Relaxed structures from a DFT study of the reaction Mg (adatom) + In (top layer) → Mg (top layer) + In (adatom) (incorporation of an adatom) on clean InN(10-10)

They can include metastable forms and reference structures, such as a clean host or a free molecule. Learned potentials proposed many of the starting structures, and made any amorphous part.

A slab (H16In48MgN48), relaxed in r2SCAN+rVV10 with the first 48 atoms held:
113
Lattice="14.1508 0 0 0 11.4112 0 0 0 22.5" pbc="T T F"
H 0 5.147 6
H 3.538 5.147 6
H 7.075 5.147 6
H 10.613 5.147 6
H 0 10.852 6
H 3.538 10.852 6
H 7.075 10.852 6
H 10.613 10.852 6
H 0 2.487 6.701
H 3.538 2.487 6.701
H 7.075 2.487 6.701
H 10.613 2.487 6.701
H 0 8.193 6.701
H 3.538 8.193 6.701
H 7.075 8.193 6.701
H 10.613 8.193 6.701
In 0 0 7.658
In 3.538 0 7.658
In 7.075 0 7.658
In 10.613 0 7.658
N 0 2.165 7.658
N 3.538 2.165 7.658
N 7.075 2.165 7.658
N 10.613 2.165 7.658
In 0 5.706 7.658
In 3.538 5.706 7.658
In 7.075 5.706 7.658
In 10.613 5.706 7.658
N 0 7.87 7.658
N 3.538 7.87 7.658
N 7.075 7.87 7.658
N 10.613 7.87 7.658
In 1.769 2.853 8.68
In 5.307 2.853 8.68
In 8.844 2.853 8.68
In 12.382 2.853 8.68
N 1.769 5.018 8.68
N 5.307 5.018 8.68
N 8.844 5.018 8.68
N 12.382 5.018 8.68
In 1.769 8.558 8.68
In 5.307 8.558 8.68
In 8.844 8.558 8.68
In 12.382 8.558 8.68
N 1.769 10.723 8.68
N 5.307 10.723 8.68
N 8.844 10.723 8.68
N 12.382 10.723 8.68
N 1.782 2.143 10.718
N 5.289 2.129 10.69
N 8.862 2.129 10.69
N 12.37 2.143 10.718
In 5.27 5.669 10.705
In 8.88 5.669 10.705
N 1.773 7.827 10.707
N 5.3 7.84 10.703
N 8.851 7.84 10.703
N 12.378 7.827 10.708
In 1.77 11.368 10.738
In 5.291 11.367 10.728
In 8.86 11.367 10.728
In 12.381 11.368 10.738
In 1.78 5.645 10.76
In 12.371 5.645 10.76
N 7.075 4.96 11.635
In 0 2.844 11.704
In 7.075 2.799 11.671
In 3.559 2.85 11.731
In 10.593 2.85 11.73
In 0 8.547 11.699
In 3.534 8.545 11.712
In 10.617 8.545 11.712
In 7.075 8.588 11.659
N 7.075 10.724 11.74
N 0 5 11.792
N 3.566 5.009 11.84
N 10.585 5.009 11.841
N 0 10.704 11.767
N 3.535 10.703 11.779
N 10.616 10.702 11.778
In 7.075 5.706 13.592
N 7.075 2.123 13.715
N 7.076 7.84 13.738
N 0 2.123 13.797
N 3.575 2.151 13.823
N 10.577 2.151 13.823
N 0 7.821 13.791
N 3.556 7.801 13.808
N 10.595 7.801 13.808
In 7.075 11.386 13.843
In 0 5.667 13.91
In 0 11.372 13.882
In 3.537 11.392 13.885
In 10.614 11.392 13.884
In 3.604 5.649 13.971
In 10.547 5.649 13.971
In 1.777 8.704 14.547
In 5.314 8.731 14.54
In 8.837 8.732 14.54
In 12.374 8.704 14.547
In 1.775 2.998 14.563
In 12.377 2.998 14.563
In 5.357 2.866 14.742
In 8.794 2.867 14.736
N 1.773 10.727 14.822
N 12.378 10.727 14.822
N 5.317 10.751 14.821
N 8.834 10.752 14.821
N 1.794 5.023 14.851
N 5.477 5.023 14.939
N 8.673 5.022 14.94
N 12.357 5.023 14.852
Mg 7.074 4.842 16.198

A slab (H16In48MgN48), relaxed in r2SCAN+rVV10 with the first 48 atoms held:
113
Lattice="14.1508 0 0 0 11.4112 0 0 0 22.5" pbc="T T F"
H 0 5.147 6
H 3.538 5.147 6
H 7.075 5.147 6
H 10.613 5.147 6
H 0 10.852 6
H 3.538 10.852 6
H 7.075 10.852 6
H 10.613 10.852 6
H 0 2.487 6.701
H 3.538 2.487 6.701
H 7.075 2.487 6.701
H 10.613 2.487 6.701
H 0 8.193 6.701
H 3.538 8.193 6.701
H 7.075 8.193 6.701
H 10.613 8.193 6.701
In 0 0 7.658
In 3.538 0 7.658
In 7.075 0 7.658
In 10.613 0 7.658
N 0 2.165 7.658
N 3.538 2.165 7.658
N 7.075 2.165 7.658
N 10.613 2.165 7.658
In 0 5.706 7.658
In 3.538 5.706 7.658
In 7.075 5.706 7.658
In 10.613 5.706 7.658
N 0 7.87 7.658
N 3.538 7.87 7.658
N 7.075 7.87 7.658
N 10.613 7.87 7.658
In 1.769 2.853 8.68
In 5.307 2.853 8.68
In 8.844 2.853 8.68
In 12.382 2.853 8.68
N 1.769 5.018 8.68
N 5.307 5.018 8.68
N 8.844 5.018 8.68
N 12.382 5.018 8.68
In 1.769 8.558 8.68
In 5.307 8.558 8.68
In 8.844 8.558 8.68
In 12.382 8.558 8.68
N 1.769 10.723 8.68
N 5.307 10.723 8.68
N 8.844 10.723 8.68
N 12.382 10.723 8.68
N 1.789 2.139 10.71
N 5.307 2.133 10.698
N 8.824 2.139 10.71
N 12.382 2.13 10.706
In 1.766 5.648 10.735
In 8.848 5.648 10.735
In 5.306 5.651 10.732
In 12.382 5.652 10.738
N 1.762 7.833 10.7
N 5.307 7.833 10.698
N 8.851 7.833 10.7
N 12.382 7.837 10.704
In 1.769 11.375 10.733
In 5.307 11.376 10.72
In 8.844 11.375 10.733
In 12.382 11.363 10.744
In 0.009 2.839 11.698
In 10.604 2.839 11.698
In 3.569 2.858 11.742
In 7.044 2.858 11.742
In 3.534 8.53 11.683
In 7.079 8.529 11.683
In -0.001 8.555 11.694
In 10.614 8.555 11.694
N 3.537 5.011 11.758
N 7.077 5.011 11.757
N 10.615 4.995 11.767
N 14.149 4.995 11.767
N 0.008 10.71 11.782
N 3.551 10.687 11.761
N 7.062 10.686 11.76
N 10.605 10.71 11.782
N 0.001 2.117 13.789
N 3.583 2.141 13.798
N 7.03 2.14 13.798
N 10.612 2.117 13.789
N 0.004 7.824 13.778
N 3.529 7.81 13.773
N 7.084 7.81 13.773
N 10.61 7.824 13.778
In 3.508 11.408 13.808
In 7.105 11.408 13.807
In 3.557 5.625 13.878
In 7.057 5.625 13.878
In 0.007 5.663 13.881
In 10.607 5.663 13.881
In 0.004 11.378 13.904
In 10.608 11.378 13.904
In 1.792 2.993 14.535
In 8.821 2.993 14.535
In 12.382 3.012 14.541
In 5.307 8.626 14.526
In 1.769 8.707 14.538
In 8.844 8.707 14.538
In 12.382 8.7 14.542
N 1.771 5.017 14.82
N 5.307 5.004 14.816
N 8.842 5.016 14.82
N 12.382 5.033 14.824
N 1.8 10.731 14.849
N 8.813 10.731 14.849
N 12.382 10.719 14.837
N 5.307 10.678 14.873
In 5.307 2.938 15.014
Mg 5.31 0.511 16.402

A slab (H16In48MgN48), relaxed in r2SCAN+rVV10 with the first 48 atoms held:
113
Lattice="14.1508 0 0 0 11.4112 0 0 0 22.5" pbc="T T F"
H 0 5.147 6
H 3.538 5.147 6
H 7.075 5.147 6
H 10.613 5.147 6
H 0 10.852 6
H 3.538 10.852 6
H 7.075 10.852 6
H 10.613 10.852 6
H 0 2.487 6.701
H 3.538 2.487 6.701
H 7.075 2.487 6.701
H 10.613 2.487 6.701
H 0 8.193 6.701
H 3.538 8.193 6.701
H 7.075 8.193 6.701
H 10.613 8.193 6.701
In 0 0 7.658
In 3.538 0 7.658
In 7.075 0 7.658
In 10.613 0 7.658
N 0 2.165 7.658
N 3.538 2.165 7.658
N 7.075 2.165 7.658
N 10.613 2.165 7.658
In 0 5.706 7.658
In 3.538 5.706 7.658
In 7.075 5.706 7.658
In 10.613 5.706 7.658
N 0 7.87 7.658
N 3.538 7.87 7.658
N 7.075 7.87 7.658
N 10.613 7.87 7.658
In 1.769 2.853 8.68
In 5.307 2.853 8.68
In 8.844 2.853 8.68
In 12.382 2.853 8.68
N 1.769 5.018 8.68
N 5.307 5.018 8.68
N 8.844 5.018 8.68
N 12.382 5.018 8.68
In 1.769 8.558 8.68
In 5.307 8.558 8.68
In 8.844 8.558 8.68
In 12.382 8.558 8.68
N 1.769 10.723 8.68
N 5.307 10.723 8.68
N 8.844 10.723 8.68
N 12.382 10.723 8.68
N 1.77 2.134 10.701
N 5.307 2.126 10.693
N 8.843 2.134 10.701
N 12.382 2.134 10.706
In 1.765 5.656 10.734
In 5.307 5.664 10.718
In 8.848 5.656 10.734
In 12.382 5.652 10.745
N 1.774 7.836 10.707
N 5.307 7.84 10.704
N 8.839 7.836 10.707
N 12.382 7.833 10.704
In 1.768 11.365 10.736
In 5.307 11.361 10.735
In 8.845 11.365 10.736
In 12.382 11.364 10.738
In 0.004 2.844 11.7
In 3.547 2.82 11.716
In 7.066 2.82 11.715
In 10.609 2.845 11.7
N 3.548 4.986 11.744
N 7.065 4.986 11.745
In 0.001 8.552 11.698
In 3.542 8.562 11.703
In 7.071 8.562 11.703
In 10.612 8.552 11.697
N 0.005 5.001 11.78
N 10.608 5.001 11.78
N 0 10.706 11.768
N 3.537 10.711 11.77
N 7.076 10.711 11.77
N 10.613 10.706 11.768
N 0.005 2.126 13.788
N 10.608 2.126 13.788
N 3.58 2.165 13.789
N 7.033 2.166 13.789
In 3.527 5.636 13.812
In 7.086 5.636 13.812
N 0.006 7.823 13.784
N 3.558 7.802 13.786
N 7.055 7.802 13.786
N 10.607 7.823 13.784
In 3.537 0.018 13.877
In 7.077 0.019 13.877
In 0.01 5.668 13.901
In 10.603 5.668 13.902
In 0.003 11.378 13.885
In 10.61 11.379 13.885
Mg 5.306 2.926 14.509
In 1.8 2.993 14.531
In 8.813 2.993 14.531
In 12.382 3.005 14.546
In 1.785 8.711 14.532
In 8.828 8.712 14.532
In 12.382 8.709 14.54
In 5.307 8.742 14.573
N 5.307 4.925 14.831
N 1.794 5.025 14.843
N 8.819 5.025 14.844
N 12.382 5.026 14.833
N 1.779 10.729 14.813
N 8.834 10.73 14.814
N 12.382 10.729 14.821
N 5.307 10.755 14.807
In 5.307 6.033 16.626

A slab (H16In48MgN48), relaxed in r2SCAN+rVV10 with the first 48 atoms held:
113
Lattice="14.1508 0 0 0 11.4112 0 0 0 22.5" pbc="T T F"
H 0 5.147 6
H 3.538 5.147 6
H 7.075 5.147 6
H 10.613 5.147 6
H 0 10.852 6
H 3.538 10.852 6
H 7.075 10.852 6
H 10.613 10.852 6
H 0 2.487 6.701
H 3.538 2.487 6.701
H 7.075 2.487 6.701
H 10.613 2.487 6.701
H 0 8.193 6.701
H 3.538 8.193 6.701
H 7.075 8.193 6.701
H 10.613 8.193 6.701
In 0 0 7.658
In 3.538 0 7.658
In 7.075 0 7.658
In 10.613 0 7.658
N 0 2.165 7.658
N 3.538 2.165 7.658
N 7.075 2.165 7.658
N 10.613 2.165 7.658
In 0 5.706 7.658
In 3.538 5.706 7.658
In 7.075 5.706 7.658
In 10.613 5.706 7.658
N 0 7.87 7.658
N 3.538 7.87 7.658
N 7.075 7.87 7.658
N 10.613 7.87 7.658
In 1.769 2.853 8.68
In 5.307 2.853 8.68
In 8.844 2.853 8.68
In 12.382 2.853 8.68
N 1.769 5.018 8.68
N 5.307 5.018 8.68
N 8.844 5.018 8.68
N 12.382 5.018 8.68
In 1.769 8.558 8.68
In 5.307 8.558 8.68
In 8.844 8.558 8.68
In 12.382 8.558 8.68
N 1.769 10.723 8.68
N 5.307 10.723 8.68
N 8.844 10.723 8.68
N 12.382 10.723 8.68
N 1.77 2.134 10.701
N 5.307 2.126 10.693
N 8.843 2.134 10.701
N 12.382 2.134 10.706
In 1.765 5.655 10.734
In 5.307 5.664 10.719
In 8.848 5.655 10.734
In 12.382 5.652 10.745
N 1.774 7.836 10.707
N 5.307 7.84 10.704
N 8.839 7.835 10.707
N 12.382 7.833 10.704
In 1.768 11.365 10.736
In 5.307 11.361 10.735
In 8.845 11.365 10.736
In 12.382 11.364 10.738
In 0.004 2.844 11.701
In 3.547 2.82 11.715
In 7.066 2.821 11.715
In 10.609 2.844 11.701
N 3.548 4.986 11.745
N 7.065 4.987 11.746
In 0.001 8.552 11.697
In 3.541 8.562 11.701
In 7.072 8.561 11.701
In 10.613 8.552 11.697
N 0.005 5.001 11.78
N 10.608 5.001 11.78
N 0 10.706 11.768
N 3.537 10.711 11.77
N 7.076 10.71 11.77
N 10.613 10.706 11.768
N 0.005 2.127 13.789
N 10.608 2.126 13.789
N 3.579 2.165 13.788
N 7.034 2.165 13.788
In 3.529 5.636 13.813
In 7.084 5.636 13.815
N 0.006 7.824 13.783
N 3.558 7.802 13.785
N 7.056 7.803 13.785
N 10.607 7.824 13.784
In 3.536 0.018 13.877
In 7.077 0.018 13.877
In 0.01 5.668 13.901
In 10.603 5.668 13.901
In 0.003 11.379 13.885
In 10.61 11.379 13.885
Mg 5.307 2.925 14.506
In 1.8 2.994 14.532
In 8.813 2.994 14.532
In 12.382 3.005 14.547
In 1.785 8.712 14.531
In 8.829 8.713 14.531
In 12.382 8.71 14.541
In 5.307 8.744 14.564
N 5.306 4.925 14.833
N 1.794 5.026 14.844
N 8.82 5.025 14.844
N 12.382 5.027 14.833
N 1.779 10.73 14.814
N 8.834 10.73 14.814
N 12.382 10.73 14.822
N 5.307 10.756 14.809
In 5.299 5.992 16.655

A slab (H16In48MgN48), relaxed in r2SCAN+rVV10 with the first 48 atoms held:
113
Lattice="14.1508 0 0 0 11.4112 0 0 0 22.5" pbc="T T F"
H 0 5.147 6
H 3.538 5.147 6
H 7.075 5.147 6
H 10.613 5.147 6
H 0 10.852 6
H 3.538 10.852 6
H 7.075 10.852 6
H 10.613 10.852 6
H 0 2.487 6.701
H 3.538 2.487 6.701
H 7.075 2.487 6.701
H 10.613 2.487 6.701
H 0 8.193 6.701
H 3.538 8.193 6.701
H 7.075 8.193 6.701
H 10.613 8.193 6.701
In 0 0 7.658
In 3.538 0 7.658
In 7.075 0 7.658
In 10.613 0 7.658
N 0 2.165 7.658
N 3.538 2.165 7.658
N 7.075 2.165 7.658
N 10.613 2.165 7.658
In 0 5.706 7.658
In 3.538 5.706 7.658
In 7.075 5.706 7.658
In 10.613 5.706 7.658
N 0 7.87 7.658
N 3.538 7.87 7.658
N 7.075 7.87 7.658
N 10.613 7.87 7.658
In 1.769 2.853 8.68
In 5.307 2.853 8.68
In 8.844 2.853 8.68
In 12.382 2.853 8.68
N 1.769 5.018 8.68
N 5.307 5.018 8.68
N 8.844 5.018 8.68
N 12.382 5.018 8.68
In 1.769 8.558 8.68
In 5.307 8.558 8.68
In 8.844 8.558 8.68
In 12.382 8.558 8.68
N 1.769 10.723 8.68
N 5.307 10.723 8.68
N 8.844 10.723 8.68
N 12.382 10.723 8.68
N 1.797 2.131 10.699
N 5.307 2.129 10.7
N 8.833 2.137 10.707
N 12.364 2.131 10.7
In 1.808 5.668 10.709
In 12.35 5.672 10.708
N 1.768 7.843 10.705
N 5.303 7.825 10.703
N 8.85 7.829 10.704
N 12.381 7.846 10.708
In 1.794 11.366 10.732
In 5.311 11.36 10.741
In 8.832 11.366 10.74
In 12.365 11.364 10.731
In 5.303 5.64 10.761
In 8.842 5.646 10.758
In 0.009 2.805 11.649
N 0 4.962 11.646
In 3.565 2.848 11.735
In 7.057 2.839 11.745
In 10.595 2.852 11.697
In 3.545 8.541 11.711
In 7.074 8.538 11.705
In 0.003 8.594 11.669
In 10.605 8.552 11.707
N 0.001 10.737 11.75
N 3.511 5.01 11.818
N 7.079 4.998 11.781
N 10.638 5.01 11.821
N 3.543 10.696 11.778
N 7.075 10.694 11.773
N 10.607 10.707 11.773
In 0.014 5.701 13.621
N 0.005 2.145 13.755
N 7.026 2.136 13.805
N 10.608 2.147 13.793
N 3.581 2.155 13.804
N 0.002 7.84 13.756
N 3.516 7.795 13.796
N 7.078 7.795 13.782
N 10.631 7.821 13.801
In 3.556 0.004 13.887
In 7.016 5.622 13.936
In 10.637 5.673 13.948
In 0.006 11.394 13.861
In 7.065 11.405 13.89
In 10.598 11.391 13.884
In 3.567 5.632 13.976
In 1.808 2.975 14.501
In 8.784 2.998 14.545
In 12.384 2.995 14.505
In 1.78 8.742 14.529
In 5.306 8.685 14.541
In 8.83 8.703 14.539
In 12.387 8.745 14.533
Mg 5.309 2.953 14.562
N 5.289 4.906 14.837
N 8.86 5.022 14.837
N 5.304 10.702 14.818
N 8.84 10.723 14.818
N 1.768 10.757 14.813
N 12.388 10.762 14.811
N 1.623 5.025 14.901
N 12.532 5.042 14.898
In 0.045 5.384 16.623

A slab (H16In48MgN48), relaxed in r2SCAN+rVV10 with the first 48 atoms held:
113
Lattice="14.1508 0 0 0 11.4112 0 0 0 22.5" pbc="T T F"
H 0 5.147 6
H 3.538 5.147 6
H 7.075 5.147 6
H 10.613 5.147 6
H 0 10.852 6
H 3.538 10.852 6
H 7.075 10.852 6
H 10.613 10.852 6
H 0 2.487 6.701
H 3.538 2.487 6.701
H 7.075 2.487 6.701
H 10.613 2.487 6.701
H 0 8.193 6.701
H 3.538 8.193 6.701
H 7.075 8.193 6.701
H 10.613 8.193 6.701
In 0 0 7.658
In 3.538 0 7.658
In 7.075 0 7.658
In 10.613 0 7.658
N 0 2.165 7.658
N 3.538 2.165 7.658
N 7.075 2.165 7.658
N 10.613 2.165 7.658
In 0 5.706 7.658
In 3.538 5.706 7.658
In 7.075 5.706 7.658
In 10.613 5.706 7.658
N 0 7.87 7.658
N 3.538 7.87 7.658
N 7.075 7.87 7.658
N 10.613 7.87 7.658
In 1.769 2.853 8.68
In 5.307 2.853 8.68
In 8.844 2.853 8.68
In 12.382 2.853 8.68
N 1.769 5.018 8.68
N 5.307 5.018 8.68
N 8.844 5.018 8.68
N 12.382 5.018 8.68
In 1.769 8.558 8.68
In 5.307 8.558 8.68
In 8.844 8.558 8.68
In 12.382 8.558 8.68
N 1.769 10.723 8.68
N 5.307 10.723 8.68
N 8.844 10.723 8.68
N 12.382 10.723 8.68
N 1.778 2.143 10.709
N 5.308 2.134 10.702
N 8.831 2.129 10.708
N 12.385 2.129 10.71
In 1.76 5.648 10.734
In 5.324 5.642 10.737
In 8.841 5.648 10.74
In 12.379 5.653 10.736
N 1.749 7.831 10.695
N 5.325 7.826 10.693
N 8.847 7.837 10.703
N 12.381 7.841 10.706
In 1.746 11.384 10.71
In 5.337 11.377 10.711
In 8.831 11.364 10.756
In 12.386 11.362 10.755
In 0.004 2.841 11.712
In 10.604 2.84 11.704
In 3.556 2.88 11.713
N 3.534 5.026 11.745
In 3.54 8.503 11.652
In 7.081 8.549 11.697
In 10.611 8.555 11.697
In 14.146 8.563 11.691
N 3.539 10.659 11.659
In 7.063 2.837 11.751
N 7.085 4.995 11.767
N 10.615 4.996 11.762
N 14.144 4.997 11.766
N 0.024 10.72 11.824
N 7.051 10.706 11.827
N 10.612 10.71 11.787
In 3.543 0.027 13.629
N 3.537 7.817 13.742
N 0.025 2.122 13.811
N 3.585 2.142 13.777
N 7.013 2.131 13.821
N 10.607 2.126 13.798
N 0.001 7.845 13.782
N 7.076 7.82 13.779
N 10.614 7.826 13.781
In 3.597 5.633 13.889
In 7.024 5.628 13.911
In 0.005 5.672 13.875
In 10.602 5.661 13.878
In 10.605 11.387 13.908
In 7.034 0.004 13.95
In 0.041 11.39 13.951
In 1.823 3.028 14.53
Mg 5.302 2.985 14.537
In 8.794 2.997 14.541
In 12.384 3.011 14.546
In 1.785 8.68 14.502
In 5.304 8.662 14.511
In 8.841 8.705 14.543
In 12.372 8.714 14.547
N 5.301 4.933 14.807
N 1.778 5.05 14.8
N 8.841 5.022 14.808
N 12.385 5.034 14.812
N 8.82 10.724 14.842
N 12.4 10.734 14.842
N 1.915 10.727 14.901
N 5.16 10.71 14.907
In 3.56 11.054 16.632

A slab (H16In48MgN48), relaxed in r2SCAN+rVV10 with the first 48 atoms held:
113
Lattice="14.1508 0 0 0 11.4112 0 0 0 22.5" pbc="T T F"
H 0 5.147 6
H 3.538 5.147 6
H 7.075 5.147 6
H 10.613 5.147 6
H 0 10.852 6
H 3.538 10.852 6
H 7.075 10.852 6
H 10.613 10.852 6
H 0 2.487 6.701
H 3.538 2.487 6.701
H 7.075 2.487 6.701
H 10.613 2.487 6.701
H 0 8.193 6.701
H 3.538 8.193 6.701
H 7.075 8.193 6.701
H 10.613 8.193 6.701
In 0 0 7.658
In 3.538 0 7.658
In 7.075 0 7.658
In 10.613 0 7.658
N 0 2.165 7.658
N 3.538 2.165 7.658
N 7.075 2.165 7.658
N 10.613 2.165 7.658
In 0 5.706 7.658
In 3.538 5.706 7.658
In 7.075 5.706 7.658
In 10.613 5.706 7.658
N 0 7.87 7.658
N 3.538 7.87 7.658
N 7.075 7.87 7.658
N 10.613 7.87 7.658
In 1.769 2.853 8.68
In 5.307 2.853 8.68
In 8.844 2.853 8.68
In 12.382 2.853 8.68
N 1.769 5.018 8.68
N 5.307 5.018 8.68
N 8.844 5.018 8.68
N 12.382 5.018 8.68
In 1.769 8.558 8.68
In 5.307 8.558 8.68
In 8.844 8.558 8.68
In 12.382 8.558 8.68
N 1.769 10.723 8.68
N 5.307 10.723 8.68
N 8.844 10.723 8.68
N 12.382 10.723 8.68
N 1.781 2.144 10.71
N 5.303 2.121 10.701
N 8.838 2.129 10.708
N 12.381 2.143 10.711
In 1.792 5.648 10.733
In 5.31 5.642 10.744
In 8.834 5.648 10.74
In 12.365 5.653 10.73
N 1.785 7.83 10.695
N 5.307 7.832 10.702
N 8.846 7.837 10.703
N 12.364 7.835 10.697
In 1.809 11.385 10.709
In 12.35 11.383 10.708
In 5.303 11.357 10.758
In 8.84 11.364 10.757
In 0.003 8.516 11.645
In 7.057 2.835 11.745
In 10.598 2.842 11.712
In 0.01 2.884 11.675
N 14.148 5.027 11.745
In 3.548 8.549 11.697
In 7.074 8.542 11.704
In 10.602 8.563 11.691
N 0.002 10.672 11.652
In 3.563 2.838 11.752
N 3.537 4.996 11.767
N 7.08 4.994 11.762
N 10.611 4.997 11.768
N 3.515 10.706 11.827
N 7.074 10.696 11.791
N 10.635 10.72 11.825
In 0.005 0.008 13.627
N 0 7.845 13.745
N 0.005 2.142 13.767
N 3.565 2.127 13.823
N 7.028 2.132 13.808
N 10.624 2.123 13.811
N 3.532 7.821 13.779
N 7.08 7.798 13.779
N 10.615 7.847 13.783
In 3.6 5.631 13.91
In 7.018 5.616 13.913
In 0.011 5.678 13.854
In 10.594 5.675 13.876
In 7.065 11.409 13.911
In 3.517 0.001 13.952
In 10.64 11.392 13.952
In 1.813 3.032 14.531
In 8.796 2.996 14.54
In 12.385 3.048 14.535
In 1.778 8.687 14.502
In 5.318 8.685 14.548
In 8.82 8.707 14.545
In 12.386 8.695 14.505
Mg 5.304 2.949 14.559
N 5.303 4.903 14.806
N 8.844 5.021 14.81
N 1.765 5.052 14.804
N 12.388 5.066 14.806
N 5.288 10.702 14.845
N 8.858 10.726 14.845
N 1.624 10.732 14.907
N 12.528 10.74 14.904
In 0.021 11.084 16.636

A slab (H16In48MgN48), relaxed in r2SCAN+rVV10 with the first 48 atoms held:
113
Lattice="14.1508 0 0 0 11.4112 0 0 0 22.5" pbc="T T F"
H 0 5.147 6
H 3.538 5.147 6
H 7.075 5.147 6
H 10.613 5.147 6
H 0 10.852 6
H 3.538 10.852 6
H 7.075 10.852 6
H 10.613 10.852 6
H 0 2.487 6.701
H 3.538 2.487 6.701
H 7.075 2.487 6.701
H 10.613 2.487 6.701
H 0 8.193 6.701
H 3.538 8.193 6.701
H 7.075 8.193 6.701
H 10.613 8.193 6.701
In 0 0 7.658
In 3.538 0 7.658
In 7.075 0 7.658
In 10.613 0 7.658
N 0 2.165 7.658
N 3.538 2.165 7.658
N 7.075 2.165 7.658
N 10.613 2.165 7.658
In 0 5.706 7.658
In 3.538 5.706 7.658
In 7.075 5.706 7.658
In 10.613 5.706 7.658
N 0 7.87 7.658
N 3.538 7.87 7.658
N 7.075 7.87 7.658
N 10.613 7.87 7.658
In 1.769 2.853 8.68
In 5.307 2.853 8.68
In 8.844 2.853 8.68
In 12.382 2.853 8.68
N 1.769 5.018 8.68
N 5.307 5.018 8.68
N 8.844 5.018 8.68
N 12.382 5.018 8.68
In 1.769 8.558 8.68
In 5.307 8.558 8.68
In 8.844 8.558 8.68
In 12.382 8.558 8.68
N 1.769 10.723 8.68
N 5.307 10.723 8.68
N 8.844 10.723 8.68
N 12.382 10.723 8.68
N 1.782 2.129 10.708
N 5.305 2.134 10.702
N 8.835 2.143 10.709
N 12.379 2.129 10.71
In 1.772 5.648 10.741
In 5.29 5.642 10.737
In 8.854 5.648 10.733
In 12.385 5.653 10.737
N 1.766 7.837 10.703
N 5.289 7.826 10.693
N 8.864 7.831 10.695
N 12.383 7.841 10.706
In 5.276 11.377 10.712
In 8.867 11.384 10.71
In 1.782 11.364 10.756
In 12.378 11.362 10.755
In 0.009 2.839 11.705
In 10.609 2.841 11.712
In 7.057 2.881 11.713
N 7.08 5.026 11.745
In 3.532 8.548 11.697
In 7.073 8.502 11.652
In 0.003 8.555 11.698
In 10.619 8.563 11.691
N 7.075 10.658 11.659
In 3.551 2.837 11.751
N 3.529 4.996 11.767
N 10.619 4.997 11.767
N 14.148 4.996 11.762
N 0.002 10.71 11.787
N 3.562 10.706 11.827
N 10.589 10.72 11.824
In 7.071 0.027 13.629
N 7.076 7.817 13.742
N 0.006 2.126 13.798
N 3.6 2.131 13.821
N 7.029 2.142 13.777
N 10.589 2.123 13.812
N 0 7.826 13.781
N 3.538 7.82 13.779
N 10.612 7.845 13.782
In 3.59 5.628 13.912
In 7.015 5.633 13.89
In 0.012 5.661 13.878
In 10.608 5.672 13.875
In 0.008 11.387 13.908
In 3.579 0.004 13.951
In 10.573 11.39 13.951
In 1.819 2.997 14.542
Mg 5.311 2.983 14.537
In 8.79 3.029 14.529
In 12.38 3.012 14.547
In 1.773 8.704 14.544
In 5.309 8.666 14.51
In 8.828 8.681 14.501
In 12.392 8.714 14.547
N 5.312 4.931 14.807
N 1.773 5.022 14.809
N 12.38 5.035 14.811
N 8.835 5.05 14.8
N 1.794 10.723 14.843
N 12.364 10.734 14.843
N 5.454 10.713 14.907
N 8.698 10.727 14.902
In 7.06 11.057 16.634

A slab (H16In48MgN48), relaxed in r2SCAN+rVV10 with the first 48 atoms held:
113
Lattice="14.1508 0 0 0 11.4112 0 0 0 22.5" pbc="T T F"
H 0 5.147 6
H 3.538 5.147 6
H 7.075 5.147 6
H 10.613 5.147 6
H 0 10.852 6
H 3.538 10.852 6
H 7.075 10.852 6
H 10.613 10.852 6
H 0 2.487 6.701
H 3.538 2.487 6.701
H 7.075 2.487 6.701
H 10.613 2.487 6.701
H 0 8.193 6.701
H 3.538 8.193 6.701
H 7.075 8.193 6.701
H 10.613 8.193 6.701
In 0 0 7.658
In 3.538 0 7.658
In 7.075 0 7.658
In 10.613 0 7.658
N 0 2.165 7.658
N 3.538 2.165 7.658
N 7.075 2.165 7.658
N 10.613 2.165 7.658
In 0 5.706 7.658
In 3.538 5.706 7.658
In 7.075 5.706 7.658
In 10.613 5.706 7.658
N 0 7.87 7.658
N 3.538 7.87 7.658
N 7.075 7.87 7.658
N 10.613 7.87 7.658
In 1.769 2.853 8.68
In 5.307 2.853 8.68
In 8.844 2.853 8.68
In 12.382 2.853 8.68
N 1.769 5.018 8.68
N 5.307 5.018 8.68
N 8.844 5.018 8.68
N 12.382 5.018 8.68
In 1.769 8.558 8.68
In 5.307 8.558 8.68
In 8.844 8.558 8.68
In 12.382 8.558 8.68
N 1.769 10.723 8.68
N 5.307 10.723 8.68
N 8.844 10.723 8.68
N 12.382 10.723 8.68
N 1.776 2.129 10.708
N 5.31 2.121 10.701
N 8.832 2.144 10.71
N 12.383 2.143 10.711
In 1.779 5.648 10.74
In 5.303 5.642 10.744
In 8.821 5.648 10.733
In 12.399 5.653 10.73
N 1.767 7.837 10.703
N 5.306 7.832 10.702
N 8.828 7.83 10.694
N 12.4 7.835 10.698
In 8.804 11.385 10.709
In 12.414 11.383 10.709
In 1.773 11.364 10.757
In 5.311 11.358 10.758
In 10.61 8.516 11.645
In 0.015 2.842 11.712
In 3.556 2.835 11.745
In 10.604 2.884 11.675
N 10.615 5.027 11.745
In 3.539 8.542 11.704
In 7.066 8.549 11.697
In 0.011 8.563 11.691
N 10.611 10.672 11.652
In 7.051 2.838 11.753
N 0.002 4.997 11.768
N 3.533 4.994 11.762
N 7.076 4.996 11.767
N 3.539 10.696 11.791
N 7.098 10.706 11.827
N 14.129 10.72 11.825
In 10.608 0.008 13.627
N 10.612 7.845 13.745
N 3.585 2.132 13.808
N 7.048 2.127 13.823
N 10.608 2.142 13.767
N 14.139 2.123 13.811
N -0.001 7.848 13.783
N 3.534 7.798 13.779
N 7.081 7.822 13.779
In 3.595 5.617 13.913
In 7.013 5.632 13.911
In 0.02 5.675 13.876
In 10.602 5.678 13.855
In 3.548 11.409 13.911
In 7.096 0.002 13.952
In 14.124 11.392 13.952
In 1.817 2.996 14.541
In 8.8 3.031 14.531
In 12.379 3.048 14.535
In 1.793 8.708 14.545
In 5.296 8.684 14.549
In 8.835 8.689 14.502
In 12.378 8.695 14.504
Mg 5.31 2.95 14.559
N 5.311 4.904 14.806
N 1.769 5.021 14.81
N 8.848 5.052 14.805
N 12.376 5.067 14.806
N 1.755 10.726 14.845
N 5.326 10.702 14.845
N 8.989 10.734 14.908
N 12.236 10.741 14.904
In 10.596 11.09 16.636
